Relaxed structures from a DFT study of O at the Σ3 (112)[1-10] symmetric tilt grain boundary in fcc Ir

They can include metastable forms and reference structures, such as a clean host or a free molecule. Learned potentials proposed many of the starting structures, and made any amorphous part.

A periodic cell (128 Ir and 1 O atoms), relaxed in r2SCAN with the first 16 atoms held:
129
Lattice="5.4376 6.6597 0 -5.4376 6.6597 0 0 0 25.5687" pbc="T T T"
Ir -0.68 1.606 0.54
Ir -3.399 8.266 0.54
Ir -0.68 8.266 0.54
Ir 2.039 8.266 0.54
Ir -4.758 6.097 1.374
Ir -2.039 6.097 1.374
Ir 0.68 6.098 1.374
Ir 3.399 6.097 1.374
Ir -2.039 2.767 24.195
Ir 0.68 2.768 24.195
Ir -2.039 9.427 24.195
Ir 0.68 9.427 24.195
Ir -3.399 4.936 25.029
Ir -0.68 4.936 25.029
Ir 2.039 4.936 25.029
Ir -0.68 11.596 25.029
Ir -0.68 3.86 1.999
Ir 2.038 3.86 1.999
Ir -0.68 10.52 1.997
Ir 2.038 10.52 1.997
Ir 0.681 1.664 2.832
Ir -2.037 8.323 2.831
Ir 0.681 8.322 2.828
Ir 3.4 8.323 2.831
Ir -3.401 6.094 3.686
Ir -0.681 6.092 3.688
Ir 2.038 6.092 3.688
Ir 4.757 6.094 3.686
Ir -2.043 3.877 4.377
Ir 0.678 3.877 4.378
Ir -2.038 10.537 4.377
Ir 0.679 10.536 4.368
Ir -0.682 1.666 5.197
Ir -3.399 8.326 5.197
Ir -0.679 8.326 5.193
Ir 2.035 8.326 5.194
Ir -4.76 6.109 6.014
Ir -2.042 6.114 6.013
Ir 0.678 6.114 6.016
Ir 3.398 6.114 6.013
Ir -0.685 3.879 6.722
Ir 2.04 3.879 6.721
Ir -0.68 10.536 6.727
Ir 2.035 10.535 6.727
Ir 0.677 1.664 7.539
Ir -2.037 8.323 7.536
Ir 0.677 8.319 7.538
Ir 3.391 8.323 7.537
Ir -3.403 6.104 8.357
Ir -0.685 6.116 8.36
Ir 2.039 6.116 8.36
Ir 4.758 6.104 8.357
Ir 0.677 3.898 9.046
Ir -2.046 3.891 9.052
Ir 0.677 10.539 9.056
Ir -2.037 10.551 9.052
Ir -0.702 1.657 9.877
Ir -3.388 8.317 9.877
Ir -0.683 8.333 9.918
Ir 2.031 8.333 9.918
Ir -4.761 6.122 10.739
Ir 0.676 6.144 10.709
Ir -2.048 6.132 10.757
Ir 3.401 6.131 10.757
Ir -0.729 3.915 11.322
Ir 2.081 3.915 11.321
Ir -0.672 10.559 11.4
Ir 2.023 10.558 11.399
Ir 0.676 1.649 12.105
Ir -2.048 8.387 12.226
Ir 0.676 8.379 12.231
Ir 3.399 8.386 12.225
Ir 0.675 5.245 13.217
O 0.676 3.281 13.306
Ir -2.054 5.079 13.317
Ir 3.403 5.079 13.317
Ir 0.675 11.738 13.323
Ir -3.412 7.256 14.16
Ir -0.704 7.257 14.169
Ir 2.055 7.257 14.169
Ir 4.764 7.256 14.16
Ir -2.049 2.822 14.82
Ir -2.035 9.483 14.82
Ir 0.676 9.485 14.804
Ir 0.676 2.729 15.11
Ir -3.4 5.007 15.634
Ir -0.688 5.028 15.64
Ir 2.039 5.027 15.64
Ir -0.687 11.667 15.635
Ir -4.76 7.212 16.525
Ir -2.038 7.244 16.491
Ir 0.677 7.237 16.489
Ir 3.393 7.244 16.491
Ir -0.68 9.458 17.209
Ir 2.034 9.457 17.208
Ir -0.707 2.796 17.26
Ir 2.061 2.795 17.259
Ir -2.042 5.005 18.016
Ir 0.677 5.013 18.015
Ir 3.396 5.005 18.016
Ir 0.677 11.66 18.018
Ir -3.399 7.214 18.845
Ir -0.681 7.218 18.832
Ir 2.036 7.217 18.833
Ir 4.754 7.214 18.844
Ir -2.057 2.789 19.575
Ir 0.678 2.797 19.563
Ir -2.025 9.449 19.575
Ir 0.678 9.441 19.558
Ir -3.4 5.001 20.361
Ir -0.682 5.003 20.368
Ir 2.037 5.003 20.368
Ir -0.683 11.661 20.361
Ir -4.759 7.213 21.189
Ir -2.04 7.214 21.183
Ir 0.678 7.212 21.186
Ir 3.396 7.214 21.184
Ir -0.682 2.768 21.884
Ir 2.039 2.768 21.884
Ir -0.675 9.428 21.893
Ir 2.032 9.427 21.893
Ir -2.039 4.997 22.734
Ir 0.68 4.998 22.735
Ir 3.399 4.996 22.734
Ir 0.68 11.658 22.736
Ir -3.399 7.192 23.567
Ir -0.681 7.191 23.569
Ir 2.038 7.191 23.569
Ir 4.757 7.191 23.566

A periodic cell (128 Ir and 1 O atoms), relaxed in r2SCAN with the first 16 atoms held:
129
Lattice="5.4376 6.6597 0 -5.4376 6.6597 0 0 0 25.5687" pbc="T T T"
Ir -0.68 1.606 0.54
Ir -3.399 8.266 0.54
Ir -0.68 8.266 0.54
Ir 2.039 8.266 0.54
Ir -4.758 6.097 1.374
Ir -2.039 6.097 1.374
Ir 0.68 6.098 1.374
Ir 3.399 6.097 1.374
Ir -2.039 2.767 24.195
Ir 0.68 2.768 24.195
Ir -2.039 9.427 24.195
Ir 0.68 9.427 24.195
Ir -3.399 4.936 25.029
Ir -0.68 4.936 25.029
Ir 2.039 4.936 25.029
Ir -0.68 11.596 25.029
Ir -0.679 3.861 1.997
Ir 2.037 3.862 1.997
Ir -0.681 10.522 1.995
Ir 2.04 10.522 1.995
Ir 0.681 1.67 2.835
Ir -2.038 8.329 2.831
Ir 0.681 8.33 2.817
Ir 3.401 8.328 2.832
Ir -3.401 6.105 3.688
Ir -0.682 6.103 3.687
Ir 2.039 6.103 3.687
Ir 4.759 6.105 3.687
Ir -2.044 3.889 4.374
Ir 0.679 3.888 4.375
Ir -2.036 10.549 4.374
Ir 0.679 10.547 4.368
Ir -0.686 1.681 5.195
Ir -3.395 8.34 5.195
Ir -0.672 8.339 5.191
Ir 2.028 8.338 5.191
Ir -4.759 6.135 6.021
Ir -2.034 6.129 6.009
Ir 0.678 6.115 6.013
Ir 3.392 6.13 6.01
Ir -0.682 3.894 6.72
Ir 2.039 3.893 6.72
Ir -0.673 10.553 6.713
Ir 2.029 10.553 6.713
Ir 0.677 1.696 7.542
Ir -2.029 8.342 7.527
Ir 0.678 8.319 7.539
Ir 3.383 8.342 7.526
Ir -3.413 6.141 8.367
Ir -0.692 6.132 8.361
Ir 2.046 6.132 8.361
Ir 4.769 6.14 8.365
Ir -2.058 3.932 9.039
Ir 0.677 10.547 9.04
Ir -2.025 10.591 9.039
Ir 0.678 3.92 9.056
Ir -0.847 1.762 9.831
Ir -3.24 8.424 9.832
Ir -0.655 8.326 9.935
Ir 2.005 8.325 9.935
Ir -4.761 5.881 10.721
Ir -2.064 6.162 10.77
Ir 0.678 6.151 10.757
Ir 3.419 6.162 10.77
O 0.676 1.163 10.97
Ir -0.722 3.952 11.34
Ir 2.075 3.952 11.341
Ir -0.696 10.532 11.415
Ir 2.05 10.531 11.414
Ir 0.677 8.372 12.244
Ir -2.074 8.406 12.261
Ir 3.428 8.405 12.261
Ir 0.676 2.23 12.68
Ir -2.053 5.042 13.342
Ir 0.676 4.977 13.339
Ir 3.405 5.043 13.342
Ir 0.676 11.7 13.341
Ir -3.394 7.2 14.18
Ir -0.68 7.194 14.151
Ir 2.033 7.194 14.151
Ir 4.747 7.199 14.181
Ir -2.056 2.783 14.83
Ir -2.026 9.443 14.831
Ir 0.677 9.43 14.811
Ir 0.678 2.808 15.046
Ir -3.41 4.977 15.651
Ir -0.698 4.992 15.661
Ir 2.05 4.993 15.662
Ir -0.675 11.638 15.652
Ir -4.759 7.217 16.517
Ir -2.04 7.211 16.495
Ir 0.678 7.213 16.485
Ir 3.397 7.211 16.495
Ir -0.678 9.428 17.207
Ir 2.034 9.429 17.208
Ir -0.706 2.769 17.254
Ir 2.061 2.769 17.254
Ir -2.043 4.985 18.027
Ir 0.679 4.992 18.024
Ir 3.4 4.985 18.027
Ir 0.679 11.644 18.02
Ir -3.397 7.201 18.841
Ir -0.68 7.199 18.828
Ir 2.036 7.199 18.828
Ir 4.753 7.201 18.841
Ir -2.055 2.777 19.572
Ir 0.678 2.781 19.564
Ir -2.026 9.437 19.572
Ir 0.679 9.431 19.558
Ir -3.402 4.99 20.369
Ir -0.682 4.992 20.37
Ir 2.038 4.992 20.37
Ir -0.68 11.65 20.369
Ir -4.759 7.204 21.185
Ir -2.04 7.204 21.186
Ir 0.679 7.203 21.187
Ir 3.396 7.204 21.185
Ir -0.682 2.76 21.884
Ir 2.04 2.76 21.884
Ir -0.676 9.419 21.891
Ir 2.034 9.419 21.891
Ir -2.038 4.992 22.735
Ir 0.681 4.994 22.736
Ir 3.398 4.992 22.736
Ir 0.68 11.653 22.737
Ir -3.398 7.189 23.567
Ir -0.68 7.189 23.569
Ir 2.038 7.189 23.57
Ir 4.757 7.19 23.566

A periodic cell (128 Ir and 1 O atoms), relaxed in r2SCAN with the first 16 atoms held:
129
Lattice="5.4376 6.6597 0 -5.4376 6.6597 0 0 0 25.5687" pbc="T T T"
Ir -0.68 1.606 0.54
Ir -3.399 8.266 0.54
Ir -0.68 8.266 0.54
Ir 2.039 8.266 0.54
Ir -4.758 6.097 1.374
Ir -2.039 6.097 1.374
Ir 0.68 6.098 1.374
Ir 3.399 6.097 1.374
Ir -2.039 2.767 24.195
Ir 0.68 2.768 24.195
Ir -2.039 9.427 24.195
Ir 0.68 9.427 24.195
Ir -3.399 4.936 25.029
Ir -0.68 4.936 25.029
Ir 2.039 4.936 25.029
Ir -0.68 11.596 25.029
Ir -0.679 3.862 2.007
Ir 2.038 3.862 2.007
Ir -0.679 10.525 2.004
Ir 2.038 10.525 2.004
Ir 0.681 1.665 2.835
Ir -2.035 8.329 2.837
Ir 0.682 8.332 2.836
Ir 3.398 8.329 2.837
Ir -3.395 6.104 3.69
Ir -0.671 6.1 3.681
Ir 2.027 6.101 3.681
Ir 4.752 6.105 3.689
Ir -2.037 3.887 4.384
Ir 0.679 3.876 4.383
Ir -2.044 10.547 4.383
Ir 0.679 10.554 4.39
Ir -0.68 1.678 5.209
Ir -3.401 8.338 5.208
Ir -0.679 8.338 5.203
Ir 2.036 8.337 5.203
Ir -4.76 6.143 6.025
Ir -2.021 6.124 5.989
Ir 0.678 6.096 6.009
Ir 3.378 6.123 5.988
Ir -0.688 3.886 6.745
Ir 2.043 3.886 6.744
Ir -0.67 10.564 6.74
Ir 2.027 10.565 6.741
Ir 0.676 8.304 7.529
Ir 0.677 1.677 7.575
Ir -2.02 8.372 7.554
Ir 3.374 8.371 7.555
Ir -3.212 6.212 8.284
Ir 4.567 6.21 8.282
Ir -0.646 6.112 8.385
Ir 1.999 6.112 8.384
Ir -2.046 3.914 9.089
Ir 0.678 3.893 9.086
Ir 0.677 10.312 9.11
Ir -2.037 10.574 9.089
O 0.677 12.265 9.317
Ir -0.68 1.675 9.971
Ir -3.409 8.335 9.971
Ir -0.712 8.299 9.972
Ir 2.061 8.297 9.972
Ir -2.055 6.14 10.809
Ir 0.676 6.134 10.781
Ir 3.407 6.139 10.808
Ir -4.761 6.263 11.188
Ir -0.695 3.921 11.411
Ir 2.047 3.921 11.411
Ir -0.664 10.561 11.44
Ir 2.017 10.56 11.441
Ir 0.676 1.861 12.339
Ir -2.033 8.404 12.269
Ir 0.677 8.377 12.269
Ir 3.386 8.403 12.268
Ir 0.675 5.042 13.343
Ir -2.041 5.039 13.355
Ir 3.391 5.039 13.355
Ir 0.675 11.665 13.43
Ir -3.404 7.207 14.176
Ir -0.682 7.209 14.175
Ir 2.034 7.209 14.175
Ir 4.756 7.206 14.176
Ir -2.043 2.782 14.816
Ir 0.677 2.791 14.848
Ir -2.041 9.442 14.817
Ir 0.677 9.428 14.838
Ir -0.684 4.986 15.65
Ir 2.034 4.986 15.65
Ir -3.396 4.978 15.669
Ir -0.692 11.637 15.669
Ir -4.76 7.216 16.505
Ir -2.044 7.21 16.498
Ir 0.677 7.204 16.506
Ir 3.398 7.21 16.498
Ir -0.685 2.769 17.203
Ir 2.039 2.769 17.204
Ir -0.683 9.425 17.204
Ir 2.038 9.425 17.205
Ir -2.037 4.983 18.026
Ir 0.678 4.981 18.023
Ir 3.393 4.983 18.026
Ir 0.678 11.643 18.023
Ir -3.401 7.198 18.837
Ir -0.683 7.196 18.834
Ir 2.038 7.196 18.834
Ir 4.755 7.198 18.837
Ir 0.678 2.775 19.549
Ir -2.041 2.774 19.552
Ir -2.04 9.434 19.552
Ir 0.678 9.432 19.55
Ir -3.4 4.988 20.367
Ir -0.681 4.988 20.369
Ir 2.035 4.988 20.37
Ir -0.682 11.648 20.366
Ir -4.759 7.201 21.185
Ir -2.04 7.202 21.184
Ir 0.679 7.202 21.185
Ir 3.397 7.202 21.184
Ir -0.681 2.758 21.881
Ir 2.038 2.758 21.881
Ir -0.681 9.418 21.881
Ir 2.038 9.418 21.88
Ir -2.039 4.991 22.735
Ir 0.68 4.992 22.736
Ir 3.399 4.99 22.735
Ir 0.68 11.65 22.735
Ir -3.4 7.189 23.567
Ir -0.68 7.188 23.568
Ir 2.037 7.189 23.567
Ir 4.758 7.189 23.567

A periodic cell (127 Ir and 1 O atoms), relaxed in r2SCAN with the first 16 atoms held:
128
Lattice="5.4376 6.6597 0 -5.4376 6.6597 0 0 0 25.5687" pbc="T T T"
Ir -0.68 1.606 0.54
Ir -3.399 8.266 0.54
Ir -0.68 8.266 0.54
Ir 2.039 8.266 0.54
Ir -4.758 6.097 1.374
Ir -2.039 6.097 1.374
Ir 0.68 6.098 1.374
Ir 3.399 6.097 1.374
Ir -2.039 2.767 24.195
Ir 0.68 2.768 24.195
Ir -2.039 9.427 24.195
Ir 0.68 9.427 24.195
Ir -3.399 4.936 25.029
Ir -0.68 4.936 25.029
Ir 2.039 4.936 25.029
Ir -0.68 11.596 25.029
Ir -0.682 3.861 2.014
Ir 2.038 3.861 2.01
Ir -0.68 10.521 2.01
Ir 2.04 10.52 2.013
Ir 0.682 1.663 2.84
Ir -2.037 8.319 2.84
Ir 0.682 8.323 2.841
Ir 3.401 8.317 2.842
Ir -3.403 6.093 3.709
Ir -0.677 6.094 3.709
Ir 2.04 6.093 3.698
Ir 4.755 6.093 3.697
Ir -2.04 3.872 4.398
Ir 0.679 3.875 4.394
Ir -2.04 10.536 4.4
Ir 0.678 10.534 4.395
Ir -0.682 1.662 5.221
Ir -3.399 8.327 5.213
Ir -0.682 8.326 5.214
Ir 2.039 8.322 5.221
Ir -4.756 6.109 6.029
Ir -2.041 6.119 6.046
Ir 0.674 6.109 6.03
Ir 3.397 6.11 6.045
Ir 2.043 3.878 6.749
Ir -0.686 10.538 6.749
Ir -0.681 3.876 6.753
Ir 2.037 10.536 6.754
Ir 0.678 1.661 7.563
Ir -2.041 8.324 7.573
Ir 0.677 8.321 7.564
Ir 3.397 8.308 7.586
Ir -3.41 6.109 8.389
Ir -0.673 6.109 8.389
Ir 2.047 6.1 8.409
Ir 4.747 6.098 8.409
Ir -2.042 3.889 9.093
Ir 0.695 3.906 9.094
Ir -2.042 10.577 9.104
Ir 0.66 10.566 9.094
Ir -0.668 1.67 9.91
Ir -3.401 8.321 9.93
Ir -0.689 8.322 9.929
Ir 2.019 8.328 9.911
Ir -4.776 6.13 10.773
Ir -2.042 6.117 10.773
Ir 0.691 6.13 10.773
Ir -0.691 3.87 11.418
Ir 2.028 3.868 11.403
Ir -0.676 10.528 11.403
Ir 2.043 10.53 11.418
O 3.39 6.376 11.73
Ir 0.678 1.723 12.23
Ir 3.396 8.318 12.204
Ir -2.042 8.387 12.23
Ir 0.674 8.383 12.23
Ir -2.044 5.058 13.324
Ir 0.681 5.061 13.303
Ir 3.394 5.104 13.298
Ir 0.669 11.721 13.303
Ir -3.399 7.23 14.157
Ir -0.687 7.23 14.157
Ir 2.015 7.242 14.183
Ir 4.774 7.242 14.182
Ir -2.042 2.802 14.775
Ir 0.68 2.813 14.779
Ir -2.042 9.486 14.769
Ir 0.673 9.474 14.78
Ir -3.403 5.002 15.619
Ir -0.685 5.003 15.619
Ir 2.033 4.998 15.619
Ir -0.683 11.658 15.619
Ir -4.757 7.231 16.485
Ir -2.042 7.225 16.481
Ir 0.674 7.23 16.484
Ir 3.396 7.23 16.483
Ir -0.682 2.788 17.174
Ir 2.041 2.789 17.171
Ir -0.686 9.448 17.171
Ir 2.036 9.448 17.174
Ir -2.041 4.996 17.997
Ir 0.68 4.998 17.993
Ir 3.396 4.999 17.998
Ir 0.675 11.659 17.993
Ir -3.4 7.21 18.818
Ir -0.682 7.21 18.818
Ir 2.035 7.211 18.82
Ir 4.757 7.21 18.82
Ir -2.04 2.787 19.527
Ir 0.679 2.788 19.526
Ir -2.041 9.445 19.529
Ir 0.678 9.447 19.526
Ir -3.4 4.998 20.349
Ir -0.682 4.998 20.349
Ir 2.037 4.998 20.351
Ir -0.682 11.658 20.35
Ir -4.759 7.209 21.173
Ir -2.04 7.209 21.174
Ir 0.679 7.209 21.173
Ir 3.398 7.209 21.172
Ir -0.681 2.766 21.867
Ir 2.038 2.766 21.868
Ir -0.681 9.425 21.868
Ir 2.037 9.426 21.867
Ir -2.039 4.992 22.727
Ir 0.68 4.994 22.726
Ir 3.399 4.992 22.726
Ir 0.68 11.653 22.726
Ir -3.399 7.191 23.559
Ir -0.68 7.192 23.559
Ir 2.039 7.191 23.558
Ir 4.757 7.191 23.558

A periodic cell (128 Ir and 1 O atoms), relaxed in r2SCAN with the first 16 atoms held:
129
Lattice="5.4376 6.6597 0 -5.4376 6.6597 0 0 0 25.5687" pbc="T T T"
Ir -0.68 1.606 0.54
Ir -3.399 8.266 0.54
Ir -0.68 8.266 0.54
Ir 2.039 8.266 0.54
Ir -4.758 6.097 1.374
Ir -2.039 6.097 1.374
Ir 0.68 6.098 1.374
Ir 3.399 6.097 1.374
Ir -2.039 2.767 24.195
Ir 0.68 2.768 24.195
Ir -2.039 9.427 24.195
Ir 0.68 9.427 24.195
Ir -3.399 4.936 25.029
Ir -0.68 4.936 25.029
Ir 2.039 4.936 25.029
Ir -0.68 11.596 25.029
Ir -0.68 3.863 2.009
Ir 2.039 3.864 2.003
Ir -0.681 10.523 2.009
Ir 2.039 10.524 2.004
Ir 0.681 1.668 2.834
Ir -2.037 8.329 2.835
Ir 0.683 8.326 2.837
Ir 3.4 8.326 2.837
Ir -3.4 6.105 3.684
Ir -0.675 6.1 3.679
Ir 2.038 6.092 3.692
Ir 4.75 6.101 3.679
Ir -2.039 3.883 4.385
Ir 0.678 3.884 4.387
Ir -2.039 10.544 4.387
Ir 0.678 10.543 4.386
Ir -0.682 1.68 5.206
Ir -3.4 8.345 5.211
Ir -0.68 8.34 5.205
Ir 2.038 8.332 5.208
Ir -4.785 6.131 5.981
Ir -2.015 6.132 5.981
Ir 0.683 6.132 6.016
Ir 3.39 6.131 6.015
Ir -0.681 3.902 6.743
Ir 2.037 3.903 6.74
Ir 2.038 10.524 6.726
Ir -0.681 10.561 6.743
Ir 0.681 1.69 7.564
Ir 0.672 8.339 7.57
Ir 3.402 8.339 7.57
Ir -2.045 8.351 7.564
Ir -3.401 6.038 8.158
Ir -0.694 6.139 8.364
Ir 4.768 6.139 8.364
Ir 2.038 6.15 8.387
Ir -2.038 3.92 9.095
Ir 0.657 3.954 9.071
Ir -2.02 10.613 9.071
Ir 0.676 10.579 9.094
Ir -3.403 8.616 9.922
Ir -0.674 1.665 9.956
O -3.402 6.671 10.042
Ir -0.696 8.326 9.956
Ir 2.033 8.353 9.956
Ir 0.703 6.158 10.783
Ir 3.369 6.157 10.781
Ir -1.819 6.051 10.988
Ir 0.453 12.71 10.988
Ir -0.652 3.847 11.449
Ir 2.036 3.969 11.445
Ir -0.716 10.506 11.449
Ir 2.035 10.558 11.441
Ir 0.693 1.725 12.271
Ir -2.06 8.384 12.272
Ir 0.671 8.391 12.267
Ir 3.401 8.391 12.266
Ir -2.036 5.009 13.39
Ir 0.68 5.045 13.366
Ir 3.39 5.044 13.366
Ir 0.669 11.669 13.389
Ir -3.402 7.194 14.179
Ir -0.685 7.207 14.181
Ir 2.036 7.217 14.177
Ir 4.756 7.207 14.182
Ir -2.039 2.772 14.833
Ir 0.68 2.783 14.821
Ir -2.045 9.443 14.821
Ir 0.674 9.432 14.833
Ir -3.403 4.977 15.665
Ir -0.681 4.981 15.665
Ir 2.035 4.988 15.659
Ir -0.687 11.64 15.665
Ir -4.759 7.212 16.502
Ir -2.043 7.212 16.503
Ir 0.675 7.21 16.505
Ir 3.398 7.21 16.504
Ir -0.682 2.767 17.207
Ir 2.036 2.771 17.2
Ir -0.682 9.427 17.207
Ir 2.037 9.425 17.206
Ir -2.04 4.982 18.027
Ir 0.679 4.982 18.027
Ir 3.395 4.981 18.027
Ir 0.677 11.642 18.027
Ir -3.401 7.197 18.837
Ir -0.683 7.196 18.837
Ir 2.037 7.197 18.836
Ir 4.756 7.196 18.837
Ir -2.039 2.774 19.55
Ir 0.68 2.773 19.55
Ir -2.042 9.433 19.55
Ir 0.677 9.434 19.55
Ir -3.401 4.988 20.369
Ir -0.682 4.988 20.369
Ir 2.037 4.988 20.371
Ir -0.682 11.649 20.369
Ir -4.759 7.202 21.185
Ir -2.04 7.202 21.186
Ir 0.679 7.202 21.185
Ir 3.397 7.202 21.186
Ir -0.68 2.758 21.881
Ir 2.038 2.757 21.881
Ir -0.681 9.418 21.881
Ir 2.038 9.417 21.88
Ir -2.038 4.99 22.735
Ir 0.68 4.991 22.735
Ir 3.399 4.991 22.736
Ir 0.68 11.65 22.735
Ir -3.399 7.188 23.568
Ir -0.68 7.188 23.567
Ir 2.038 7.189 23.567
Ir 4.757 7.188 23.567

A periodic cell (127 Ir and 1 O atoms), relaxed in r2SCAN with the first 16 atoms held:
128
Lattice="5.4376 6.6597 0 -5.4376 6.6597 0 0 0 25.5687" pbc="T T T"
Ir -0.68 1.606 0.54
Ir -3.399 8.266 0.54
Ir -0.68 8.266 0.54
Ir 2.039 8.266 0.54
Ir -4.758 6.097 1.374
Ir -2.039 6.097 1.374
Ir 0.68 6.098 1.374
Ir 3.399 6.097 1.374
Ir -2.039 2.767 24.195
Ir 0.68 2.768 24.195
Ir -2.039 9.427 24.195
Ir 0.68 9.427 24.195
Ir -3.399 4.936 25.029
Ir -0.68 4.936 25.029
Ir 2.039 4.936 25.029
Ir -0.68 11.596 25.029
Ir -0.677 3.858 2.01
Ir 2.041 3.859 2.01
Ir -0.677 10.518 2.005
Ir 2.041 10.521 2.011
Ir 0.693 1.661 2.844
Ir -2.034 8.32 2.839
Ir 0.683 8.321 2.838
Ir 3.402 8.321 2.848
Ir -3.399 6.091 3.695
Ir -0.68 6.094 3.697
Ir 2.04 6.09 3.694
Ir 4.758 6.094 3.699
Ir -2.037 3.879 4.389
Ir 0.682 3.875 4.391
Ir -2.036 10.533 4.398
Ir 0.68 10.536 4.393
Ir -0.674 1.676 5.223
Ir -3.391 8.321 5.218
Ir -0.674 8.323 5.217
Ir 2.047 8.323 5.206
Ir -4.753 6.108 6.033
Ir -2.037 6.113 6.028
Ir 0.678 6.111 6.026
Ir 3.401 6.11 6.03
Ir 2.045 3.87 6.75
Ir 2.042 10.538 6.742
Ir -0.668 3.876 6.75
Ir -0.679 10.523 6.768
Ir 0.688 8.322 7.539
Ir 0.694 1.666 7.566
Ir -2.017 8.309 7.598
Ir 3.409 8.323 7.552
Ir -3.376 6.133 8.391
Ir -0.692 6.108 8.374
Ir 2.021 6.106 8.377
Ir 4.758 6.101 8.39
Ir -2.033 3.898 9.078
Ir 0.693 3.891 9.092
Ir -2.019 10.526 9.091
Ir 0.675 10.567 9.078
Ir 2.113 8.385 9.833
Ir -0.673 1.655 9.932
Ir -3.338 8.313 9.945
O 0.253 7.958 10.414
Ir 0.625 6.045 10.766
Ir -4.777 6.13 10.764
Ir -2.084 6.115 10.771
Ir 3.4 6.116 10.773
Ir -0.7 3.872 11.41
Ir 2.058 3.865 11.397
Ir -0.703 10.513 11.413
Ir 2.012 10.546 11.406
Ir 0.669 1.713 12.235
Ir -2.049 8.365 12.226
Ir 3.395 8.365 12.232
Ir 0.622 8.377 12.302
Ir -2.049 5.05 13.323
Ir 0.668 5.035 13.328
Ir 3.382 5.051 13.325
Ir 0.665 11.707 13.322
Ir -3.402 7.224 14.151
Ir -0.701 7.216 14.171
Ir 2.032 7.224 14.163
Ir 4.746 7.219 14.154
Ir -2.048 2.796 14.794
Ir 0.673 2.794 14.799
Ir -2.044 9.458 14.807
Ir 0.671 9.47 14.797
Ir -3.412 5 15.623
Ir -0.692 4.994 15.625
Ir 2.029 4.997 15.622
Ir -0.691 11.658 15.626
Ir -4.765 7.227 16.48
Ir -2.052 7.226 16.487
Ir 0.669 7.226 16.485
Ir 3.391 7.225 16.482
Ir -0.689 2.78 17.181
Ir 2.029 2.782 17.186
Ir -0.689 9.441 17.186
Ir 2.03 9.443 17.181
Ir -2.046 4.993 18
Ir 0.674 4.994 17.999
Ir 3.392 4.994 18.002
Ir 0.673 11.654 18.002
Ir -3.406 7.206 18.823
Ir -0.687 7.206 18.822
Ir 2.034 7.207 18.821
Ir 4.751 7.206 18.82
Ir -2.045 2.783 19.533
Ir 0.673 2.784 19.534
Ir -2.045 9.443 19.535
Ir 0.674 9.442 19.533
Ir -3.404 4.995 20.353
Ir -0.685 4.995 20.353
Ir 2.033 4.995 20.353
Ir -0.685 11.655 20.353
Ir -4.762 7.207 21.175
Ir -2.043 7.207 21.174
Ir 0.676 7.207 21.173
Ir 3.395 7.207 21.173
Ir -0.683 2.763 21.871
Ir 2.035 2.764 21.872
Ir -0.683 9.423 21.872
Ir 2.036 9.423 21.872
Ir -2.04 4.992 22.728
Ir 0.679 4.993 22.727
Ir 3.398 4.992 22.728
Ir 0.679 11.652 22.728
Ir -3.401 7.191 23.56
Ir -0.681 7.191 23.559
Ir 2.037 7.19 23.559
Ir 4.756 7.19 23.559
